Relaxed structures from a DFT study of Sb on Si's site at the perfect 60° dislocation in Si (Fd-3m)

They can include metastable forms and reference structures, such as a clean host or a free molecule. Learned potentials proposed many of the starting structures, and made any amorphous part.

The defect in the dipole's cell (SbSi575, charge +1), relaxed in r2SCAN:
576
Lattice="18.2425 -18.9558 -1.0481 21.6862 18.9558 0.6063 0 0 15.3992" pbc="T T T"
Si 23.798 -0.427 -0.179
Si 25.949 0.389 -0.186
Si 17.625 -2.763 -0.06
Si 19.825 -16.201 0.007
Si 22.11 -15.402 0.021
Si 22.256 -5.935 0.05
Si 15.476 -3.598 0.007
Si 22.095 -3.572 -0.032
Si 24.304 -2.76 -0.012
Si 15.489 -15.434 0.064
Si 15.638 -13.083 0.133
Si 22.274 -13.034 0.07
Si 17.844 -12.251 0.087
Si 24.548 -12.272 0.111
Si 17.889 -9.893 0.105
Si 24.593 -9.878 0.108
Si 20.1 -9.09 0.081
Si 13.5 -6.831 0.144
Si 20.044 -6.728 0.051
Si 26.841 -6.652 0.123
Si 15.642 -5.951 0.086
Si 29.095 -3.31 0.142
Si 11.3 -3.177 0.142
Si 13.543 -9.15 0.174
Si 26.849 -9.078 0.168
Si 29.095 -5.764 0.187
Si 11.343 -9.877 0.342
Si 10.892 -0.929 0.331
Si 31.54 -2.641 0.35
Si 32.246 -0.337 0.447
Si 9.13 -6.137 0.481
Si 38.797 -0.427 0.509
Si 34.517 0.394 0.514
Si 6.914 -6.774 0.603
Si 9.144 -3.852 0.587
Si 34.958 2.729 0.727
Si 4.99 -2.744 0.754
Si 30.836 3.845 0.904
Si 33.03 6.771 0.877
Si 5.436 -0.409 0.967
Si 7.71 0.311 1.038
Si 1.147 0.412 0.971
Si 30.812 6.132 1.009
Si 8.401 2.62 1.133
Si 28.599 9.877 1.142
Si 29.062 0.87 1.156
Si 10.841 3.289 1.342
Si 10.841 5.743 1.296
Si 13.086 9.059 1.314
Si 26.39 9.17 1.316
Si 24.299 13.073 1.348
Si 17.672 5.91 1.433
Si 24.286 5.939 1.389
Si 13.093 6.633 1.36
Si 19.883 6.709 1.432
Si 26.416 6.854 1.367
Si 19.834 9.072 1.4
Si 15.342 9.86 1.373
Si 22.044 9.879 1.376
Si 22.095 12.239 1.394
Si 15.39 12.255 1.371
Si 17.664 13.018 1.411
Si 24.457 15.423 1.416
Si 15.617 2.723 1.496
Si 28.736 3.107 1.473
Si 17.824 3.545 1.517
Si 24.422 3.583 1.505
Si 17.832 15.386 1.46
Si 20.118 16.186 1.473
Si 22.279 2.739 1.553
Si 13.974 -0.458 1.674
Si 20.531 -0.42 1.729
Si 16.112 0.387 1.664
Si 22.708 0.398 1.741
Si 27.181 -0.311 1.767
Si 18.761 -15.399 1.944
Si 18.752 -3.572 1.881
Si 25.538 -3.508 1.946
Si 14.376 -2.808 1.926
Si 20.936 -2.767 1.871
Si 16.526 -16.24 1.968
Si 18.93 -13.04 2.001
Si 21.169 -12.239 1.996
Si 21.219 -9.872 2.006
Si 16.797 -9.099 2.036
Si 23.457 -9.085 2.023
Si 16.737 -6.746 2.012
Si 23.417 -6.706 1.986
Si 18.921 -5.932 1.968
Si 25.652 -5.891 2.024
Si 12.364 -3.906 2.046
Si 27.782 -2.624 2.004
Si 14.58 -12.262 2.066
Si 14.613 -9.925 2.095
Si 27.974 -9.923 2.111
Si 30.229 -6.623 2.137
Si 12.437 -6.188 2.122
Si 32.519 -5.884 2.244
Si 10.24 -9.159 2.305
Si 32.641 -3.499 2.283
Si 34.989 -2.765 2.346
Si 31.19 0.699 2.269
Si 10.231 -6.859 2.366
Si 35.507 -0.435 2.437
Si 8.125 -2.948 2.547
Si 37.775 0.379 2.454
Si 5.864 -5.957 2.552
Si 5.938 -3.632 2.648
Si 33.977 3.612 2.673
Si 10.846 -0.897 2.775
Si 31.778 2.925 2.772
Si 34.06 5.944 2.774
Si 2.191 -0.397 2.897
Si 4.479 0.406 2.936
Si 8.568 -0.667 2.958
Si 4.955 2.743 2.993
Si 29.721 6.837 2.981
Si 29.7 9.139 3.037
Si 7.301 3.465 3.059
Si 7.42 5.856 3.093
Si 27.557 6.059 3.246
Si 9.708 6.597 3.197
Si 11.962 9.9 3.221
Si 25.299 9.953 3.235
Si 12.147 2.624 3.322
Si 14.284 5.876 3.306
Si 16.518 6.691 3.345
Si 23.186 6.728 3.321
Si 16.48 9.07 3.308
Si 23.133 9.084 3.294
Si 18.719 9.858 3.325
Si 18.773 12.226 3.334
Si 25.341 12.276 3.262
Si 21.012 13.029 3.33
Si 25.552 2.784 3.425
Si 14.393 3.493 3.385
Si 27.629 3.733 3.414
Si 21.002 5.916 3.363
Si 21.19 15.389 3.387
Si 23.432 16.222 3.37
Si 12.689 0.305 3.503
Si 18.98 2.744 3.466
Si 21.158 3.557 3.458
Si 17.218 -0.427 3.631
Si 19.38 0.398 3.626
Si 23.922 -0.398 3.686
Si 26.091 0.479 3.693
Si 22.106 -3.559 3.817
Si 17.633 -2.769 3.797
Si 24.322 -2.746 3.841
Si 19.826 -16.197 3.857
Si 15.477 -15.433 3.902
Si 22.107 -15.395 3.87
Si 22.273 -13.029 3.919
Si 17.843 -12.252 3.934
Si 20.102 -9.086 3.929
Si 20.049 -6.722 3.897
Si 15.641 -5.957 3.942
Si 22.262 -5.926 3.898
Si 15.487 -3.603 3.852
Si 11.221 -2.998 3.856
Si 15.634 -13.078 3.971
Si 24.546 -12.268 3.958
Si 17.89 -9.891 3.954
Si 24.592 -9.876 3.957
Si 26.848 -9.078 4.016
Si 13.513 -6.872 4.049
Si 26.838 -6.654 3.972
Si 29.089 -5.767 4.032
Si 29.081 -3.317 3.985
Si 13.546 -9.182 4.053
Si 11.34 -9.903 4.196
Si 31.506 -2.646 4.19
Si 32.07 -0.313 4.214
Si 9.138 -6.094 4.318
Si 34.412 0.407 4.325
Si 6.923 -6.751 4.444
Si 9.136 -3.796 4.41
Si 38.81 -0.433 4.365
Si 5.014 -2.745 4.621
Si 34.937 2.731 4.565
Si 33.02 6.744 4.736
Si 1.136 0.419 4.815
Si 30.807 3.783 4.77
Si 5.537 -0.421 4.858
Si 30.807 6.082 4.863
Si 7.88 0.29 4.976
Si 8.433 2.626 4.993
Si 28.6 9.896 4.984
Si 26.42 6.865 5.133
Si 26.394 9.176 5.127
Si 10.856 3.297 5.2
Si 10.847 5.747 5.15
Si 24.295 5.942 5.239
Si 13.096 6.635 5.211
Si 13.088 9.06 5.166
Si 15.343 9.858 5.225
Si 22.045 9.878 5.227
Si 22.097 12.239 5.246
Si 15.392 12.25 5.224
Si 24.304 13.071 5.212
Si 15.606 2.723 5.344
Si 28.725 2.981 5.341
Si 24.442 3.587 5.334
Si 17.67 5.907 5.284
Si 19.883 6.706 5.285
Si 19.834 9.071 5.252
Si 17.666 13.013 5.262
Si 17.836 15.378 5.311
Si 24.472 15.424 5.282
Si 20.118 16.182 5.322
Si 22.296 2.749 5.387
Si 17.819 3.539 5.369
Si 13.842 -0.504 5.497
Si 16.008 0.375 5.499
Si 20.548 -0.418 5.559
Si 22.711 0.406 5.553
Si 18.759 -3.574 5.734
Si 20.942 -2.764 5.721
Si 27.249 -0.326 5.686
Si 16.518 -16.236 5.81
Si 18.758 -15.402 5.793
Si 21.167 -12.241 5.847
Si 23.415 -6.708 5.837
Si 18.93 -5.931 5.819
Si 12.292 -3.738 5.809
Si 25.539 -3.512 5.799
Si 14.378 -2.812 5.764
Si 18.927 -13.042 5.851
Si 14.599 -12.275 5.921
Si 21.217 -9.873 5.856
Si 16.803 -9.096 5.886
Si 23.455 -9.087 5.873
Si 16.746 -6.742 5.862
Si 12.388 -6.063 5.937
Si 25.65 -5.894 5.877
Si 27.786 -2.645 5.862
Si 14.631 -9.949 5.954
Si 27.974 -9.918 5.961
Si 30.229 -6.616 5.985
Si 10.242 -9.142 6.143
Si 32.518 -5.874 6.089
Si 32.64 -3.483 6.123
Si 10.222 -6.84 6.204
Si 34.987 -2.759 6.187
Si 35.468 -0.423 6.246
Si 31.375 0.654 6.225
Si 37.756 0.383 6.284
Si 5.881 -5.954 6.406
Si 8.186 -2.949 6.42
Si 29.095 0.875 6.41
Si 5.982 -3.625 6.511
Si 34.008 3.623 6.532
Si 31.821 2.936 6.632
Si 34.079 5.949 6.628
Si 2.17 -0.391 6.727
Si 4.44 0.419 6.746
Si 4.954 2.749 6.835
Si 29.709 6.852 6.812
Si 8.77 -0.725 6.916
Si 7.3 3.48 6.9
Si 7.419 5.866 6.938
Si 29.703 9.153 6.874
Si 9.708 6.604 7.046
Si 27.567 3.898 7.131
Si 27.504 6.18 7.057
Si 23.141 9.085 7.144
Si 11.962 9.905 7.071
Si 25.324 9.915 7.085
Si 25.362 12.253 7.114
Si 12.149 2.592 7.181
Si 14.388 3.483 7.238
Si 14.28 5.868 7.158
Si 21.012 5.914 7.214
Si 16.514 6.686 7.196
Si 23.196 6.732 7.169
Si 16.478 9.066 7.159
Si 18.715 9.856 7.175
Si 18.769 12.223 7.185
Si 21.007 13.025 7.179
Si 21.182 15.385 7.236
Si 23.416 16.23 7.212
Si 18.991 2.745 7.312
Si 25.56 2.79 7.256
Si 21.176 3.553 7.301
Si 17.218 -0.421 7.446
Si 12.752 0.279 7.425
Si 23.821 -0.406 7.52
Si 19.394 0.398 7.454
Si 25.96 0.44 7.51
Si 17.626 -2.763 7.639
Si 19.826 -16.2 7.708
Si 22.111 -15.402 7.721
Si 22.259 -5.928 7.749
Si 15.477 -3.598 7.706
Si 22.104 -3.563 7.667
Si 24.312 -2.743 7.687
Si 15.494 -15.433 7.761
Si 15.641 -13.082 7.832
Si 22.274 -13.034 7.77
Si 24.548 -12.271 7.811
Si 17.846 -12.25 7.786
Si 17.891 -9.891 7.805
Si 24.594 -9.877 7.808
Si 20.102 -9.087 7.781
Si 13.501 -6.831 7.843
Si 20.048 -6.724 7.75
Si 26.842 -6.651 7.822
Si 15.642 -5.95 7.786
Si 29.096 -3.308 7.841
Si 11.299 -3.178 7.841
Si 13.543 -9.149 7.872
Si 26.85 -9.077 7.867
Si 29.095 -5.761 7.886
Si 11.344 -9.878 8.039
Si 31.538 -2.637 8.049
Si 10.892 -0.931 8.03
Si 32.235 -0.329 8.143
Si 9.129 -6.14 8.18
Si 38.798 -0.427 8.209
Si 34.51 0.395 8.212
Si 6.913 -6.779 8.301
Si 9.144 -3.854 8.286
Si 34.965 2.729 8.419
Si 4.99 -2.743 8.453
Si 30.801 3.846 8.589
Si 33.031 6.773 8.575
Si 5.436 -0.409 8.667
Si 7.71 0.311 8.737
Si 1.147 0.413 8.671
Si 30.817 6.131 8.693
Si 8.401 2.62 8.832
Si 28.597 9.872 8.836
Si 29.049 0.912 8.855
Si 28.646 3.162 9.017
Si 10.841 3.289 9.041
Si 10.84 5.743 8.996
Si 26.434 6.823 9.033
Si 13.086 9.059 9.014
Si 26.398 9.143 9.005
Si 24.298 13.076 9.042
Si 17.674 5.911 9.132
Si 24.294 5.936 9.094
Si 13.093 6.634 9.059
Si 19.885 6.709 9.129
Si 19.834 9.072 9.099
Si 15.342 9.86 9.073
Si 22.045 9.877 9.073
Si 22.095 12.238 9.093
Si 15.39 12.254 9.071
Si 17.664 13.018 9.111
Si 24.456 15.426 9.114
Si 15.616 2.723 9.194
Si 22.304 2.744 9.241
Si 17.823 3.545 9.212
Si 24.452 3.583 9.173
Si 17.832 15.386 9.16
Si 20.117 16.186 9.173
Si 13.974 -0.458 9.373
Si 20.535 -0.417 9.427
Si 16.112 0.387 9.362
Si 22.711 0.402 9.434
Si 27.187 -0.298 9.455
Si 18.761 -15.399 9.645
Si 18.754 -3.57 9.58
Si 25.542 -3.501 9.644
Si 14.376 -2.808 9.625
Si 20.938 -2.764 9.569
Si 16.525 -16.239 9.667
Si 18.931 -13.039 9.701
Si 21.169 -12.238 9.696
Si 21.219 -9.871 9.705
Si 16.798 -9.097 9.735
Si 23.457 -9.082 9.722
Si 16.738 -6.745 9.711
Si 23.419 -6.703 9.685
Si 18.922 -5.93 9.667
Si 25.653 -5.887 9.723
Si 12.364 -3.906 9.745
Si 27.784 -2.613 9.701
Si 14.582 -12.26 9.765
Si 14.615 -9.924 9.793
Si 27.974 -9.923 9.811
Si 30.229 -6.622 9.835
Si 12.437 -6.188 9.821
Si 32.519 -5.883 9.943
Si 10.24 -9.159 10.002
Si 32.64 -3.497 9.98
Si 34.988 -2.764 10.046
Si 31.177 0.711 9.963
Si 10.231 -6.859 10.065
Si 35.506 -0.434 10.133
Si 5.864 -5.958 10.248
Si 8.125 -2.948 10.245
Si 37.775 0.379 10.153
Si 5.938 -3.632 10.346
Si 31.784 2.933 10.437
Si 33.982 3.616 10.359
Si 10.846 -0.897 10.474
Si 34.062 5.946 10.47
Si 2.191 -0.397 10.596
Si 4.479 0.406 10.635
Si 8.569 -0.667 10.658
Si 4.955 2.743 10.693
Si 29.721 6.836 10.664
Si 29.7 9.139 10.732
Si 7.3 3.465 10.759
Si 7.42 5.856 10.793
Si 27.558 6.057 10.936
Si 9.708 6.598 10.897
Si 11.962 9.9 10.921
Si 25.299 9.956 10.911
Si 12.148 2.624 11.021
Si 27.631 3.727 11.029
Si 14.284 5.876 11.005
Si 16.518 6.691 11.044
Si 23.186 6.728 11.015
Si 16.48 9.07 11.008
Si 23.134 9.084 10.993
Si 18.719 9.858 11.024
Si 18.772 12.227 11.033
Si 25.341 12.278 10.953
Si 21.012 13.029 11.028
Si 25.551 2.786 11.114
Si 14.393 3.493 11.083
Si 21.158 3.557 11.138
Si 21.001 5.916 11.062
Si 21.19 15.389 11.087
Si 23.432 16.222 11.069
Si 12.69 0.306 11.202
Si 18.979 2.744 11.158
Si 17.218 -0.426 11.33
Si 19.38 0.398 11.322
Si 23.92 -0.398 11.383
Si 26.087 0.479 11.381
Si 22.105 -3.559 11.515
Si 17.633 -2.769 11.495
Si 24.321 -2.746 11.538
Si 19.825 -16.197 11.558
Si 15.472 -15.433 11.6
Si 22.106 -15.395 11.57
Si 22.273 -13.029 11.619
Si 17.842 -12.252 11.634
Si 20.101 -9.087 11.629
Si 20.049 -6.722 11.596
Si 15.641 -5.957 11.64
Si 22.262 -5.926 11.597
Si 15.487 -3.603 11.551
Si 11.222 -2.997 11.555
Si 15.633 -13.078 11.67
Si 24.546 -12.268 11.658
Si 17.889 -9.892 11.653
Si 24.592 -9.876 11.656
Si 26.848 -9.078 11.715
Si 13.513 -6.871 11.747
Si 26.838 -6.654 11.67
Si 29.089 -5.766 11.731
Si 29.08 -3.316 11.68
Si 13.547 -9.182 11.751
Si 11.341 -9.902 11.893
Si 31.506 -2.644 11.888
Si 32.069 -0.31 11.9
Si 9.139 -6.092 12.017
Si 34.412 0.407 12.021
Si 6.924 -6.748 12.142
Si 9.136 -3.794 12.11
Si 38.809 -0.433 12.063
Si 5.015 -2.745 12.32
Si 34.93 2.732 12.258
Si 30.857 3.787 12.447
Si 33.021 6.744 12.434
Si 1.136 0.418 12.515
Si 30.804 6.087 12.548
Si 5.537 -0.421 12.557
Si 7.881 0.29 12.675
Si 8.434 2.626 12.693
Si 28.602 9.899 12.679
Si 10.847 5.747 12.85
Si 26.399 6.897 12.792
Si 26.385 9.204 12.812
Si 28.803 2.869 12.865
Si 10.856 3.297 12.9
Si 24.287 5.944 12.944
Si 13.097 6.635 12.91
Si 13.088 9.06 12.865
Si 15.343 9.859 12.924
Si 22.045 9.88 12.924
Si 22.096 12.24 12.945
Si 15.392 12.251 12.922
Si 24.305 13.07 12.907
Si 15.607 2.724 13.042
Si 24.409 3.583 13.006
Si 17.669 5.907 12.983
Si 19.881 6.707 12.983
Si 19.834 9.071 12.951
Si 17.666 13.013 12.961
Si 17.836 15.379 13.01
Si 24.472 15.423 12.979
Si 20.118 16.183 13.021
Si 22.268 2.745 13.076
Si 17.821 3.54 13.065
Si 13.842 -0.502 13.197
Si 16.008 0.376 13.198
Si 22.705 0.403 13.248
Si 20.542 -0.421 13.258
Si 18.757 -3.575 13.433
Si 20.939 -2.767 13.419
Si 27.239 -0.338 13.374
Si 16.511 -16.235 13.509
Si 18.753 -15.403 13.492
Si 21.166 -12.243 13.547
Si 23.413 -6.71 13.536
Si 18.929 -5.933 13.518
Si 12.294 -3.733 13.508
Si 25.533 -3.517 13.497
Si 14.381 -2.809 13.463
Si 18.926 -13.043 13.55
Si 14.596 -12.277 13.621
Si 21.216 -9.875 13.556
Si 16.801 -9.097 13.586
Si 23.455 -9.089 13.573
Si 16.745 -6.743 13.562
Si 12.393 -6.056 13.637
Si 25.648 -5.899 13.576
Si 27.783 -2.655 13.561
Si 14.629 -9.951 13.654
Si 27.974 -9.918 13.66
Si 30.229 -6.615 13.684
Si 10.257 -9.127 13.843
Si 32.518 -5.873 13.788
Si 32.641 -3.482 13.821
Si 10.228 -6.827 13.904
Si 34.988 -2.759 13.887
Si 35.468 -0.423 13.943
Si 31.389 0.638 13.924
Si 37.755 0.383 13.983
Si 5.882 -5.954 14.105
Si 8.187 -2.948 14.119
Si 29.108 0.836 14.099
Si 5.982 -3.624 14.211
Si 34.008 3.62 14.234
Si 31.821 2.925 14.332
Si 34.074 5.947 14.329
Si 2.17 -0.393 14.427
Si 4.44 0.418 14.445
Si 4.953 2.748 14.535
Si 29.75 6.885 14.511
Si 8.77 -0.724 14.615
Si 7.3 3.48 14.6
Si 7.419 5.866 14.637
Si 29.717 9.183 14.574
Si 9.708 6.604 14.746
Sb 27.564 3.917 14.813
Si 27.503 6.402 14.751
Si 23.138 9.09 14.844
Si 11.962 9.905 14.77
Si 25.319 9.922 14.783
Si 25.36 12.258 14.813
Si 12.15 2.593 14.88
Si 14.39 3.483 14.937
Si 14.28 5.868 14.858
Si 21.006 5.914 14.913
Si 16.514 6.686 14.895
Si 23.188 6.737 14.868
Si 16.478 9.066 14.858
Si 18.716 9.856 14.875
Si 18.77 12.223 14.884
Si 21.008 13.026 14.879
Si 21.182 15.386 14.935
Si 23.417 16.227 14.912
Si 18.986 2.744 15.012
Si 25.387 2.695 14.962
Si 21.169 3.554 15.002
Si 17.216 -0.422 15.146
Si 12.753 0.279 15.125
Si 19.392 0.397 15.155
